Relaxed structures: Fm-3m ZrO2(110) on Ia-3 Y2O3(110)

4 cells of ZrO2(110) on 1 of Y2O3(110), with [1-11] along [1-1-1]; the film is strained by +4.2% and +4.2% in the plane and −3.0% along its normal. The learned potential PET-MAD placed the film on the substrate, for up to three pairs of terminations. DFT then relaxed up to 6 Å on each side of the interface, with the rest of the substrate held and the rest of the film rigid, and the same atoms of each slab alone.

The interface (148 O, 40 Y and 44 Zr atoms), relaxed in r2SCAN+rVV10:
232
Lattice="9.167 0 0 -3.0557 8.6428 0 0 0 50.4" pbc="T T F"
O 5.155 0.825 6.986
Y 1.737 5.123 7.033
O 5.423 8.007 6.999
O 3.927 5.138 7.073
Y 4.38 2.929 7.234
O -0.431 5.522 7.195
Y -1.753 7.263 7.247
O 2.05 3.072 7.319
Y 7.308 1.183 7.407
O 6.492 3.27 7.381
Y 4.395 6.605 8.611
O -0.757 8.548 8.611
O 2.039 6.404 8.742
O -0.489 2.272 8.896
Y -1.496 4.283 8.862
Y 1.501 8.625 8.929
O 6.604 6.33 9.018
Y 1.686 2.013 9.214
O 6.793 0.095 9.265
O 4.019 2.173 9.257
Y -1.328 7.403 10.628
O 6.594 3.25 10.675
O 4.067 5.609 10.655
Y 7.82 1.367 10.839
O -0.473 5.261 10.759
O 2.052 3.471 10.925
Y 1.728 5.679 10.858
O 0.85 0.788 11.014
O 0.835 7.836 11.001
Y 4.398 3.394 11.079
O 3.917 8.638 12.388
Y 7.441 4.462 12.464
O -2.329 6.713 12.47
O 3.783 1.839 12.626
Y 1.528 2.161 12.708
Y 4.583 6.482 12.708
O -0.727 2.482 12.789
O 2.329 6.251 12.945
O 5.25 4.326 13.027
Y 1.726 8.502 12.951
Y 7.838 0.94 14.336
O 2.194 3.515 14.415
O -0.862 5.123 14.423
O 0.994 0.853 14.496
Y 4.385 2.96 14.579
Y -1.726 7.282 14.579
O 5.638 1.08 14.743
O 5.117 7.377 14.734
O 0.473 7.704 14.661
Y 1.329 5.542 14.822
O 5.385 4.231 16.131
O 8.173 2.119 16.212
Y 1.329 2.301 16.207
O 2.583 6.624 16.369
Y 4.583 0 16.45
O 3.529 2.018 16.531
Y -1.528 4.321 16.45
Y 4.782 6.342 16.693
O -2.061 6.524 16.688
O 0.727 4.412 16.769
Y 4.782 3.101 18.078
O 5.638 0.939 18.239
O 0.994 1.265 18.166
O 0.473 7.563 18.157
Y 7.838 1.361 18.321
Y 1.726 5.683 18.321
O 5.117 7.789 18.404
O 6.973 3.52 18.477
O 3.917 5.128 18.485
Y -1.726 7.703 18.564
O 3.767 2.385 19.925
O 0.868 4.333 19.868
Y 4.374 0.143 19.967
O 6.841 6.163 20.117
Y 1.518 2.176 20.166
Y 4.582 6.487 20.224
O 2.333 6.814 20.29
O 8.436 1.916 20.42
Y -1.309 4.179 20.413
O 2.186 0.01 20.535
Y 1.744 5.302 21.865
O 5.17 0.788 21.962
Y 4.38 3.013 21.996
O 4.046 5.214 22.021
O 5.262 7.81 21.963
O 6.588 3.358 22.09
Y -1.716 7.251 22.056
O 2.015 3.086 22.159
O -0.454 5.375 22.211
Y 7.375 1.174 22.271
O -0.785 8.484 23.738
O -0.522 2.154 23.875
Y -1.491 4.216 23.878
O 2.05 6.391 23.874
Y 4.409 6.651 23.866
O 6.676 6.257 23.982
Y 4.552 0.059 24.129
Y 1.688 2.014 24.065
O 3.99 2.428 24.055
O 6.8 0.175 24.224
Zr -1.546 7.372 25.508
O 6.691 3.122 25.609
O -0.589 5.225 25.594
O 3.884 5.219 25.6
O 1.884 3.392 25.715
Zr 7.918 1.071 25.777
O 5.344 7.547 25.792
O 0.873 0.812 25.882
Zr 4.649 3.234 25.874
Zr 1.663 5.539 25.867
O 0.587 7.453 25.931
O 4.897 1.125 26.029
O -0.526 2.499 27.371
Zr -1.347 4.426 27.45
O 2.629 6.704 27.38
O -1.959 6.753 27.412
O 7.024 0.374 27.49
Zr 1.607 2.198 27.534
O 5.659 4.628 27.528
Zr 4.757 6.475 27.452
O 3.737 2.847 27.594
O 0.84 4.8 27.616
Zr 1.577 8.557 27.576
O 2.629 0.452 27.882
O 0.588 0.943 29.231
O 6.816 3.091 29.242
O 5.266 7.423 29.203
Zr -1.406 7.67 29.249
O 5.203 1.05 29.25
Zr 7.699 1.173 29.284
O 2.006 3.199 29.295
Zr 4.75 3.341 29.326
O -0.989 5.328 29.267
O 3.738 5.253 29.294
O 0.716 7.351 29.285
Zr 1.668 5.425 29.366
O 2.381 0.175 31.038
Zr 4.663 0.166 31.039
O 6.947 0.15 31.038
O -0.675 2.336 31.038
Zr 1.607 2.326 31.039
O 3.891 2.311 31.038
Zr -1.449 4.487 31.039
O 0.836 4.472 31.038
O 5.437 4.496 31.038
O -2.22 6.632 31.038
Zr 4.663 6.648 31.039
O 2.381 6.657 31.038
O 0.836 1.231 32.781
Zr 7.718 1.246 32.782
O 5.437 1.255 32.781
O 2.381 3.416 32.781
Zr 4.663 3.407 32.782
O 6.947 3.391 32.781
O -0.675 5.577 32.781
Zr 1.607 5.567 32.782
O 3.891 5.552 32.781
Zr -1.449 7.728 32.782
O 0.836 7.713 32.781
O 5.437 7.737 32.781
O 2.381 0.175 34.524
Zr 4.663 0.166 34.525
O 6.947 0.15 34.523
O -0.675 2.336 34.524
Zr 1.607 2.326 34.525
O 3.891 2.311 34.523
Zr -1.449 4.487 34.525
O 0.836 4.472 34.523
O 5.437 4.496 34.524
O -2.22 6.632 34.523
Zr 4.663 6.648 34.525
O 2.381 6.657 34.524
O 0.836 1.231 36.266
Zr 7.718 1.246 36.267
O 5.437 1.255 36.266
O 2.381 3.416 36.266
Zr 4.663 3.407 36.267
O 6.947 3.391 36.266
O -0.675 5.577 36.266
Zr 1.607 5.567 36.267
O 3.891 5.552 36.266
Zr -1.449 7.728 36.267
O 0.836 7.713 36.266
O 5.437 7.737 36.266
O 2.381 0.175 38.009
Zr 4.663 0.166 38.01
O 6.947 0.15 38.009
O -0.675 2.336 38.009
Zr 1.607 2.326 38.01
O 3.891 2.311 38.009
Zr -1.449 4.487 38.01
O 0.836 4.472 38.009
O 5.437 4.496 38.009
O -2.22 6.632 38.009
Zr 4.663 6.648 38.01
O 2.381 6.657 38.009
Zr 7.676 1.325 39.624
Zr 4.621 3.485 39.624
Zr 1.565 5.646 39.624
Zr -1.491 7.807 39.624
O 5.66 1.625 39.659
O 2.604 3.786 39.659
O -0.452 5.947 39.659
O 5.66 8.107 39.659
O 1.131 1.523 39.843
O 7.243 3.684 39.843
O 4.187 5.845 39.843
O 1.131 8.005 39.843
O 8.218 1.88 41.57
O 5.162 4.041 41.57
O 2.106 6.201 41.57
O -0.949 8.362 41.57
O 3.562 1.831 41.664
O 0.506 3.992 41.664
O 6.617 6.153 41.664
O 3.562 8.314 41.664
Zr 1.394 1.99 41.907
Zr 7.506 4.151 41.907
Zr 4.45 6.312 41.907
Zr 1.394 8.472 41.907
Zr 7.45 0.854 43.081
Zr 4.394 3.015 43.081
Zr 1.338 5.176 43.081
Zr -1.717 7.336 43.081
O 0.636 0.867 43.383
O 5.306 1.054 43.408
O 6.748 3.028 43.383
O 2.25 3.214 43.408
O 3.692 5.189 43.383
O -0.805 5.375 43.408
O 0.636 7.349 43.383
O 5.306 7.536 43.408

The strained slab of Fm-3m ZrO2(110) alone (88 O and 44 Zr atoms), relaxed in r2SCAN+rVV10:
132
Lattice="9.167 0 0 -3.0557 8.6428 0 0 0 32" pbc="T T F"
O 5.377 1.122 7.133
O -0.733 5.442 7.134
O 0.511 1.46 7.158
O 6.811 3.138 7.171
O 2.51 3.441 7.222
O 3.568 5.779 7.159
O 0.698 7.459 7.171
O 5.567 7.762 7.222
Zr 7.628 1.093 7.477
Zr 4.551 2.994 7.456
Zr 1.517 5.414 7.478
Zr -1.56 7.314 7.456
Zr 1.492 2.211 8.703
Zr 7.603 4.251 8.678
Zr 4.548 6.533 8.704
Zr 1.491 8.573 8.677
O 3.703 1.924 8.939
O 0.652 4.187 8.934
O 5.155 4.218 8.887
O 6.76 6.245 8.939
O -0.957 8.54 8.886
O 3.707 8.509 8.933
O 8.206 2.134 9.073
O 2.094 6.455 9.073
O 1.021 1.544 10.689
O 7.097 3.917 10.679
O 4.076 5.865 10.689
O 0.985 8.239 10.679
Zr 4.76 3.429 10.85
O 2.627 3.685 10.801
Zr -1.352 7.751 10.849
O 5.682 8.007 10.8
Zr 7.823 1.184 10.876
O 5.769 1.667 10.853
Zr 1.711 5.505 10.876
O -0.342 5.989 10.854
O 2.377 0.176 12.509
Zr 4.658 0.167 12.51
O 6.942 0.151 12.509
O -0.679 2.337 12.509
Zr 1.602 2.327 12.51
O 3.887 2.312 12.509
Zr -1.453 4.488 12.51
O 0.831 4.473 12.509
O 5.432 4.497 12.509
O -2.225 6.633 12.509
Zr 4.658 6.649 12.51
O 2.376 6.658 12.509
O 0.831 1.232 14.251
Zr 7.714 1.247 14.253
O 5.432 1.256 14.252
O 2.376 3.417 14.252
Zr 4.658 3.408 14.253
O 6.942 3.393 14.251
O -0.679 5.578 14.252
Zr 1.602 5.568 14.253
O 3.887 5.553 14.251
Zr -1.453 7.729 14.253
O 0.831 7.714 14.251
O 5.432 7.738 14.252
O 2.377 0.176 15.994
Zr 4.658 0.167 15.995
O 6.942 0.151 15.994
O -0.679 2.337 15.994
Zr 1.602 2.327 15.995
O 3.887 2.312 15.994
Zr -1.453 4.488 15.995
O 0.831 4.473 15.994
O 5.432 4.497 15.994
O -2.225 6.633 15.994
Zr 4.658 6.649 15.995
O 2.376 6.658 15.994
O 0.831 1.232 17.737
Zr 7.714 1.247 17.738
O 5.432 1.256 17.737
O 2.376 3.417 17.737
Zr 4.658 3.408 17.738
O 6.942 3.393 17.737
O -0.679 5.578 17.737
Zr 1.602 5.568 17.738
O 3.887 5.553 17.737
Zr -1.453 7.729 17.738
O 0.831 7.714 17.737
O 5.432 7.738 17.737
O 2.377 0.176 19.479
Zr 4.658 0.167 19.48
O 6.942 0.151 19.479
O -0.679 2.337 19.479
Zr 1.602 2.327 19.48
O 3.887 2.312 19.479
Zr -1.453 4.488 19.48
O 0.831 4.473 19.479
O 5.432 4.497 19.479
O -2.225 6.633 19.479
Zr 4.658 6.649 19.48
O 2.376 6.658 19.479
Zr 7.672 1.326 21.095
O 5.655 1.626 21.129
Zr 4.616 3.486 21.095
O 2.599 3.787 21.129
Zr 1.56 5.647 21.095
O -0.456 5.948 21.129
Zr -1.495 7.808 21.095
O 5.655 8.108 21.129
O 1.127 1.524 21.314
O 7.238 3.685 21.314
O 4.183 5.846 21.314
O 1.127 8.006 21.314
O 8.213 1.881 23.041
O 5.158 4.042 23.041
O 2.102 6.202 23.041
O -0.954 8.363 23.041
O 3.557 1.833 23.135
O 0.501 3.993 23.135
O 6.613 6.154 23.135
O 3.557 8.315 23.135
Zr 1.39 1.991 23.377
Zr 7.501 4.152 23.377
Zr 4.445 6.313 23.377
Zr 1.39 8.473 23.377
Zr 7.445 0.856 24.551
Zr 4.389 3.016 24.551
Zr 1.334 5.177 24.551
Zr -1.722 7.338 24.551
O 0.632 0.868 24.854
O 5.301 1.055 24.878
O 6.743 3.029 24.854
O 2.246 3.216 24.878
O 3.688 5.19 24.854
O -0.81 5.376 24.878
O 0.632 7.35 24.854
O 5.301 7.537 24.878

The interface (148 O, 40 Y and 44 Zr atoms), relaxed in r2SCAN+rVV10:
232
Lattice="9.167 0 0 -3.0557 8.6428 0 0 0 50.4" pbc="T T F"
O 0.858 4.26 6.914
O 3.828 2.338 6.978
Y 4.315 0.217 7.104
O 6.652 5.924 7.133
O 2.449 6.985 7.175
Y 1.542 2.227 7.283
Y 4.61 6.529 7.31
O 2.268 0.02 7.522
O -0.659 1.963 7.485
Y -1.24 4.171 7.457
Y 1.724 5.346 8.624
O 5.252 0.819 8.923
O 4.039 5.229 8.901
Y -1.715 7.266 8.934
O 5.252 7.834 8.859
Y 4.409 2.998 9.013
O 2.087 3.108 9.2
O 6.603 3.384 9.155
O -0.465 5.402 9.157
Y 7.477 1.26 9.261
O 2.057 6.441 10.645
O -0.732 8.544 10.57
Y 4.379 6.633 10.691
O -0.462 2.312 10.837
Y 4.58 0.002 10.923
Y -1.515 4.332 10.909
O 6.586 6.342 10.972
Y 1.736 2.026 11.14
O 4.054 2.213 11.141
O 6.852 0.077 11.233
Y -1.329 7.422 12.53
O 6.584 3.242 12.61
O 4.05 5.587 12.618
O -0.473 5.26 12.691
Y 7.838 1.361 12.774
Y 1.726 5.683 12.774
O 0.862 0.806 12.937
O 2.061 3.468 12.856
O 0.861 7.841 12.929
Y 4.385 3.381 13.017
O 3.917 8.638 14.326
Y 7.441 4.462 14.402
O -2.329 6.713 14.407
O 3.783 1.839 14.563
Y 1.528 2.161 14.645
Y 4.583 6.482 14.645
O -0.727 2.482 14.726
O 2.329 6.251 14.883
Y 1.726 8.502 14.888
O 5.25 4.326 14.964
Y 7.838 0.94 16.273
O 0.994 0.853 16.433
O 2.194 3.515 16.352
O -0.862 5.123 16.361
Y 4.385 2.96 16.516
Y -1.726 7.282 16.516
O 0.473 7.704 16.599
O 5.638 1.08 16.68
O 5.117 7.377 16.671
Y 1.329 5.542 16.759
O 8.173 2.119 18.149
Y 1.329 2.301 18.144
O 5.385 4.231 18.068
O 2.583 6.624 18.306
Y 4.583 0 18.387
Y -1.528 4.321 18.387
O 3.529 2.018 18.469
Y 4.782 6.342 18.63
O -2.061 6.524 18.625
O 0.727 4.412 18.706
Y 4.785 3.094 20.025
O 1.01 1.251 20.083
O 0.474 7.578 20.108
O 5.64 0.928 20.194
Y 7.843 1.352 20.237
Y 1.712 5.692 20.28
O 5.106 7.791 20.33
O 6.974 3.508 20.408
O 3.892 5.119 20.411
Y -1.728 7.694 20.5
O 0.858 4.311 21.846
Y 4.391 0.14 21.924
O 3.857 2.411 21.937
O 6.807 6.154 22.013
Y 1.589 2.167 22.082
Y 4.54 6.471 22.108
O 2.287 6.808 22.229
O 8.477 1.887 22.332
Y -1.331 4.187 22.351
O 2.205 0.015 22.453
Y 1.651 5.208 23.866
O 3.958 5.241 23.866
O 5.226 7.672 23.901
O 5.259 0.795 23.977
Y -1.748 7.321 24.003
O 2.106 2.937 24.113
Y 4.445 3.022 24.145
O -0.556 5.47 24.09
Y 7.498 1.123 24.158
O 6.777 3.377 24.171
Zr 4.539 6.315 25.634
O 2.077 6.582 25.581
O -1.182 8.627 25.729
O -0.598 2.046 25.808
Zr -1.327 4.363 25.832
O 6.616 6.165 25.828
Zr 4.899 0.05 25.989
O 3.759 1.856 26.004
O 0.767 4.218 25.986
O 4.816 4.255 26.001
O 3.865 8.501 25.999
Zr 1.667 2.277 26.068
O 7.005 3.541 27.522
Zr 1.595 5.543 27.502
O -0.582 5.719 27.521
O 3.738 6.046 27.531
Zr -1.481 7.615 27.544
Zr 7.837 1.062 27.603
O 5.642 1.286 27.621
Zr 4.675 3.134 27.633
O 2.534 3.53 27.636
O 0.902 7.839 27.566
O 0.92 1.375 27.738
O 5.655 7.879 27.783
O 8.232 2.104 29.347
O 0.643 4.186 29.302
O 5.132 4.257 29.292
Zr -1.447 4.398 29.349
Zr 4.679 6.573 29.333
O -0.859 8.468 29.327
Zr 4.661 0.015 29.412
O 3.71 1.966 29.35
Zr 1.613 2.288 29.427
O 6.763 6.269 29.362
O 2.061 6.407 29.352
O 3.708 8.484 29.39
O 0.818 1.209 31.109
O 5.419 1.233 31.109
Zr 7.701 1.224 31.11
O 2.363 3.394 31.109
Zr 4.645 3.385 31.11
O 6.929 3.37 31.109
Zr 1.589 5.545 31.11
O 3.874 5.53 31.109
O -0.692 5.555 31.109
Zr -1.466 7.706 31.11
O 0.818 7.691 31.109
O 5.419 7.715 31.109
Zr 4.645 0.144 32.853
O 6.929 0.129 32.852
O 2.363 0.153 32.852
O -0.692 2.314 32.852
Zr 1.589 2.304 32.853
O 3.874 2.289 32.852
O 0.818 4.45 32.852
Zr -1.466 4.465 32.853
O 5.419 4.474 32.852
O -2.238 6.611 32.852
O 2.363 6.635 32.852
Zr 4.645 6.626 32.853
O 0.818 1.209 34.594
O 5.419 1.233 34.595
Zr 7.701 1.224 34.596
O 2.363 3.394 34.595
Zr 4.645 3.385 34.596
O 6.929 3.37 34.594
Zr 1.589 5.545 34.596
O 3.874 5.53 34.594
O -0.692 5.555 34.595
Zr -1.466 7.706 34.596
O 0.818 7.691 34.594
O 5.419 7.715 34.595
Zr 4.645 0.144 36.338
O 6.929 0.129 36.337
O 2.363 0.153 36.337
O -0.692 2.314 36.337
Zr 1.589 2.304 36.338
O 3.874 2.289 36.337
O 0.818 4.45 36.337
Zr -1.466 4.465 36.338
O 5.419 4.474 36.337
O -2.238 6.611 36.337
O 2.363 6.635 36.337
Zr 4.645 6.626 36.338
O 0.818 1.209 38.08
O 5.419 1.233 38.08
Zr 7.701 1.224 38.081
O 2.363 3.394 38.08
Zr 4.645 3.385 38.081
O 6.929 3.37 38.08
Zr 1.589 5.545 38.081
O 3.874 5.53 38.08
O -0.692 5.555 38.08
Zr -1.466 7.706 38.081
O 0.818 7.691 38.08
O 5.419 7.715 38.08
Zr 4.603 0.222 39.695
O 2.587 0.523 39.73
Zr 1.547 2.383 39.695
O -0.469 2.684 39.73
Zr -1.508 4.544 39.695
O 5.642 4.844 39.73
Zr 4.603 6.704 39.695
O 2.587 7.005 39.73
O 7.225 0.421 39.914
O 4.17 2.582 39.914
O 1.114 4.742 39.914
O -1.942 6.903 39.914
O 5.144 0.778 41.641
O 2.089 2.939 41.641
O -0.967 5.099 41.641
O 5.144 7.26 41.641
O 0.488 0.729 41.735
O 6.6 2.89 41.735
O 3.544 5.051 41.735
O 0.488 7.211 41.735
Zr 7.488 0.888 41.978
Zr 4.432 3.049 41.978
Zr 1.377 5.209 41.978
Zr -1.679 7.37 41.978
Zr 1.321 1.913 43.152
Zr 7.432 4.074 43.152
Zr 4.377 6.234 43.152
Zr 1.321 8.395 43.152
O 3.674 1.926 43.454
O 8.344 2.112 43.479
O 0.619 4.087 43.454
O 5.288 4.273 43.479
O 6.73 6.247 43.454
O 2.233 6.434 43.479
O 3.674 8.408 43.454
O -0.823 8.594 43.479
